Relaxed crystal structures

NaCu6As3 (P-31m), relaxed in r2SCAN:
{"group": "P-31m", "cell": {"a": 6.962, "c": 8.41}, "sites": [["Na", "2c", "1/3", "2/3", 0], ["Cu", "2e", 0, 0, 0.3307], ["Cu", "4h", "1/3", "2/3", 0.345], ["Cu", "6k", 0.3318, 0, 0.5605], ["As", "6k", 0.3337, 0, 0.2633]]}

NaCu4As2 (P-3m1), relaxed in r2SCAN:
{"group": "P-3m1", "cell": {"a": 4.051, "c": 8.334}, "sites": [["Na", "1a", 0, 0, 0], ["Cu", "2c", 0, 0, 0.3422], ["Cu", "2d", "1/3", "2/3", 0.5625], ["As", "2d", "1/3", "2/3", 0.2635]]}

NaCu6As3 (P31m), relaxed in r2SCAN:
{"group": "P31m", "cell": {"a": 6.939, "c": 8.442}, "sites": [["Na", "2b", "1/3", "2/3", 0], ["Cu", "1a", 0, 0, 0.2555], ["Cu", "1a", 0, 0, 0.6194], ["Cu", "2b", "1/3", "2/3", 0.3546], ["Cu", "2b", "1/3", "2/3", 0.6646], ["Cu", "3c", 0.2975, 0, 0.4205], ["Cu", "3c", 0.64, 0, 0.5433], ["As", "3c", 0.3272, 0, 0.7194], ["As", "3c", 0.6605, 0, 0.2497]]}

NaCu6As3 (Cm), relaxed in r2SCAN:
{"group": "Cm", "cell": {"a": 6.953, "b": 12.054, "c": 8.401, "beta": 106.37}, "sites": [["Na", "4b", 0.167, 0.1684, 0], ["Cu", "2a", 0.0861, 0, 0.2712], ["Cu", "2a", 0.2053, 0, 0.6315], ["Cu", "4b", 0.1153, 0.332, 0.3623], ["Cu", "4b", 0.2322, 0.3323, 0.7016], ["Cu", "2a", 0.8367, 0, 0.431], ["Cu", "4b", 0.2907, 0.1498, 0.435], ["Cu", "2a", 0.5459, 0, 0.5676], ["Cu", "4b", 0.5025, 0.3189, 0.5623], ["As", "2a", 0.9175, 0, 0.7424], ["As", "4b", 0.4104, 0.1614, 0.7446], ["As", "2a", 0.4244, 0, 0.2588], ["As", "4b", 0.4085, 0.3314, 0.2555]]}

NaCu6As3 (Cm), relaxed in r2SCAN:
{"group": "Cm", "cell": {"a": 6.944, "b": 12.01, "c": 8.538, "beta": 105.86}, "sites": [["Na", "4b", 0, 0.3334, 0], ["Cu", "2a", 0.0882, 0, 0.2689], ["Cu", "2a", 0.2133, 0, 0.6364], ["Cu", "4b", 0.1254, 0.3331, 0.3792], ["Cu", "4b", 0.2349, 0.3324, 0.7091], ["Cu", "2a", 0.4412, 0, 0.439], ["Cu", "4b", 0.9978, 0.1477, 0.4391], ["Cu", "2a", 0.8265, 0, 0.5715], ["Cu", "4b", 0.8709, 0.3175, 0.5675], ["As", "2a", 0.5745, 0, 0.745], ["As", "4b", 0.0838, 0.161, 0.7456], ["As", "2a", 0.7467, 0, 0.2687], ["As", "4b", 0.7584, 0.3295, 0.2662]]}

NaCu6As2Se (Cm), relaxed in r2SCAN:
{"group": "Cm", "cell": {"a": 7.047, "b": 12.077, "c": 8.454, "beta": 106.45}, "sites": [["Na", "4b", 0, 0.3273, 0], ["Cu", "2a", 0.0985, 0, 0.2673], ["Cu", "2a", 0.2276, 0, 0.6469], ["Cu", "4b", 0.1381, 0.335, 0.3771], ["Cu", "4b", 0.2423, 0.3317, 0.7118], ["Cu", "2a", 0.4442, 0, 0.4462], ["Cu", "4b", 1.0192, 0.1511, 0.4409], ["Cu", "2a", 0.8529, 0, 0.5764], ["Cu", "4b", 0.8806, 0.3107, 0.5658], ["Se", "2a", 0.59, 0, 0.7572], ["As", "4b", 0.0886, 0.16, 0.7477], ["Se", "2a", 0.7593, 0, 0.2632], ["As", "4b", 0.774, 0.332, 0.2677]]}

KCu6As3 (Cm), relaxed in r2SCAN:
{"group": "Cm", "cell": {"a": 6.958, "b": 12.081, "c": 9.245, "beta": 104.58}, "sites": [["K", "4b", 0, 0.3337, 0], ["Cu", "2a", 0.0955, 0, 0.2903], ["Cu", "2a", 0.2094, 0, 0.6246], ["Cu", "4b", 0.127, 0.3329, 0.3862], ["Cu", "4b", 0.227, 0.3329, 0.6859], ["Cu", "2a", 0.4446, 0, 0.4418], ["Cu", "4b", 0.9974, 0.1486, 0.4421], ["Cu", "2a", 0.8258, 0, 0.5635], ["Cu", "4b", 0.8671, 0.3187, 0.5611], ["As", "2a", 0.568, 0, 0.722], ["As", "4b", 0.0758, 0.1617, 0.7219], ["As", "2a", 0.7534, 0, 0.2868], ["As", "4b", 0.7635, 0.33, 0.285]]}

KCu6As3 (Cm), relaxed in PBEsol:
{"group": "Cm", "cell": {"a": 6.921, "b": 12.011, "c": 9.162, "beta": 104.58}, "sites": [["K", "4b", 0, 0.3333, 0], ["Cu", "2a", 0.0952, 0, 0.2906], ["Cu", "2a", 0.2062, 0, 0.6173], ["Cu", "4b", 0.1277, 0.3329, 0.3892], ["Cu", "4b", 0.2267, 0.3327, 0.6879], ["Cu", "2a", 0.445, 0, 0.4402], ["Cu", "4b", 0.9957, 0.1493, 0.4407], ["Cu", "2a", 0.8253, 0, 0.564], ["Cu", "4b", 0.8665, 0.3188, 0.5619], ["As", "2a", 0.5649, 0, 0.7224], ["As", "4b", 0.0761, 0.1603, 0.7226], ["As", "2a", 0.7509, 0, 0.2856], ["As", "4b", 0.7638, 0.3292, 0.284]]}
